Relaxed structures from a DFT study of the aqueous cleavage of the Ta-N bond of TaO(OH)2-NHTaO(OH)2 (a cluster model of the oxidised surface of a nitride of Ta) by H3PO4; 3 further explicit waters

They can include metastable forms and fragments. Learned potentials proposed many of the starting structures.

The reactants' complex (14 H, 1 N, 13 O, 1 P and 2 Ta atoms, singlet), relaxed in B3LYP-D4 in a continuum of water:
31
pbc="F F F"
O -1.462 -2.056 2.315
Ta -1.843 -0.535 1.487
O -1.286 -1.306 -0.476
O -2.232 0.611 3.01
N 0.32 0.146 1.681
Ta 1.944 -1.034 0.872
O 2.254 0.948 -0.024
O 1.404 -1.758 -0.667
O 3.841 -1.069 1.181
O 1.204 -0.241 -2.882
P -0.008 0.778 -2.706
O -1.332 0.073 -2.713
O 0.074 1.639 -4.046
O 0.251 1.645 -1.484
O -1.825 1.406 0.197
O -3.678 -0.793 0.864
O 1.379 -2.32 2.186
H -1.452 -0.773 -1.316
H -2.52 1.53 2.895
H 0.441 0.134 2.7
H 0.856 2.215 -4.111
H 4.501 -1.38 0.541
H 1.334 -0.834 -2.086
H 1.497 1.286 -0.622
H -0.374 -1.672 -0.593
H -1.971 2.237 0.675
H 3.081 1.04 -0.525
H -4.129 -0.13 0.32
H 0.374 1.133 1.419
H 0.42 -2.485 2.335
H -1.06 1.565 -0.427

The products' complex (14 H, 1 N, 13 O, 1 P and 2 Ta atoms, singlet), relaxed in B3LYP-D4 in a continuum of water:
31
pbc="F F F"
O -0.889 0.698 1.565
Ta -0.067 -0.812 2.384
O -0.672 -1.259 4.142
O 1.686 -1.331 1.931
N 1.029 0.939 3.479
Ta -1.357 -0.497 -2.019
O -0.179 0.135 -3.519
O -1.684 -2.252 -1.136
O -2.854 -0.68 -3.236
O 2.912 -0.937 -0.419
P 1.914 -0.108 -1.155
O 1.902 1.334 -0.523
O 2.285 0.032 -2.688
O 0.48 -0.673 -1.118
O -0.105 2.884 -1.092
O -1.072 -2.098 1.433
O -1.946 0.843 -0.987
H -0.1 -1.428 4.908
H 2.216 -1.235 1.088
H 1.677 0.615 4.203
H -2.512 -2.718 -1.329
H -2.861 -1.242 -4.026
H -0.258 3.518 -0.375
H 1.127 1.947 -0.766
H -1.312 0.707 0.669
H 1.581 1.496 2.821
H -0.568 0.386 -4.37
H -1.323 -2.22 0.472
H 0.378 1.586 3.935
H 1.434 0.124 -3.226
H -0.861 2.248 -1.047

An intermediate (14 H, 1 N, 13 O, 1 P and 2 Ta atoms, singlet), relaxed in B3LYP-D4 in a continuum of water:
31
pbc="F F F"
O -0.337 0.808 4.247
Ta 0.043 1.334 2.42
O 0.513 3.145 2.819
O -1.682 1.672 1.689
N 0.701 1.43 0.296
Ta 1.096 -0.216 -1.211
O 1.169 -1.736 -2.372
O -0.604 -0.809 2.052
O 2.259 0.951 -2.185
O -2.677 0.831 -0.666
P -1.719 -0.021 -1.425
O -2.535 -0.931 -2.42
O -0.794 -0.942 -0.54
O -0.574 0.72 -2.184
O -1.062 -2.855 -3.526
O 1.868 0.484 2.449
O 2.198 -0.855 0.193
H 1.349 3.432 3.22
H -2.121 1.388 0.843
H 0.116 2.139 -0.154
H 0.05 -1.473 2.323
H 2.037 1.559 -2.906
H 0.438 -2.247 -2.793
H -2.002 -1.648 -2.876
H -1.05 -2.877 -4.497
H -1.336 -3.746 -3.252
H -0.782 -0.974 1.084
H 2.127 0.088 3.295
H 1.63 1.861 0.357
H 2.198 -0.445 1.108
H -0.518 -0.07 4.612

An intermediate (14 H, 1 N, 13 O, 1 P and 2 Ta atoms, singlet), relaxed in B3LYP-D4 in a continuum of water:
31
pbc="F F F"
O -0.415 0.53 4.086
Ta 0.01 1.221 2.329
O 0.336 3.031 2.872
O -1.706 1.527 1.589
N 0.76 1.588 0.228
Ta 1.288 0.025 -1.211
O 1.101 -1.859 -1.573
O -0.319 -0.859 1.644
O 2.112 0.86 -2.694
O -2.862 1.015 -0.775
P -2.083 -0.188 -1.228
O -2.729 -0.718 -2.586
O -1.969 -1.324 -0.234
O -0.618 0.251 -1.655
O -0.984 -2.679 -3.268
O 1.921 0.589 2.415
O 2.64 -0.299 0.071
H 1.164 3.354 3.261
H -2.207 1.397 0.735
H 0.078 2.214 -0.21
H 0.448 -1.445 1.553
H 3.072 0.945 -2.823
H 0.373 -2.184 -2.153
H -2.199 -1.477 -2.951
H -0.692 -2.693 -4.194
H -1.299 -3.58 -3.09
H -0.99 -1.081 0.896
H 2.182 0.138 3.233
H 1.612 2.144 0.36
H 2.53 -0.047 1.039
H -0.554 -0.396 4.334

An intermediate (14 H, 1 N, 13 O, 1 P and 2 Ta atoms, singlet), relaxed in B3LYP-D4 in a continuum of water:
31
pbc="F F F"
O 1.677 3.352 0.712
Ta 0.697 1.91 0.632
O 0.197 2.195 -1.478
O -1.235 2.231 0.925
N 1.828 0.282 -0.234
Ta 1.043 -1.866 -0.31
O -0.027 -3.484 -0.275
O 0.788 -1.429 -2.168
O 2.781 -2.651 -0.442
O -2.944 0.741 -0.51
P -2.096 -0.342 -1.305
O -2.967 -1.484 -1.674
O -1.278 0.314 -2.399
O -0.986 -0.786 -0.172
O -1.878 -0.328 2.186
O 1.045 1.058 2.352
O 1.032 -1.59 1.598
H -1.239 -0.601 2.863
H -1.551 3.128 1.118
H 2.689 0.215 0.321
H 0.19 -0.729 -2.515
H 3.192 -2.902 -1.284
H -0.914 -3.581 -0.653
H 0.913 2.41 -2.097
H -0.389 1.475 -1.913
H -1.781 0.643 2.124
H -1.332 -0.7 0.794
H 1.772 1.336 2.929
H 2.129 0.517 -1.184
H 1.022 -0.729 2.072
H -2.378 1.398 -0.013

A reactant or product on its own (4 H, 7 O, 1 P and 1 Ta atoms, singlet), relaxed in B3LYP-D4 in a continuum of water:
13
pbc="F F F"
O 0.577 2.541 0.232
P 0.165 1.402 1.071
O -1.197 1.758 1.803
O 1.204 0.98 2.196
O -0.056 0.044 0.352
Ta -0.069 -1.055 -1.287
O 0.343 -0.03 -2.639
O -1.796 -1.815 -1.597
O 1.214 -2.469 -1.185
H -1.551 1.072 2.397
H 1.534 1.716 2.742
H -2.375 -1.597 -2.345
H 2.007 -2.546 -1.74
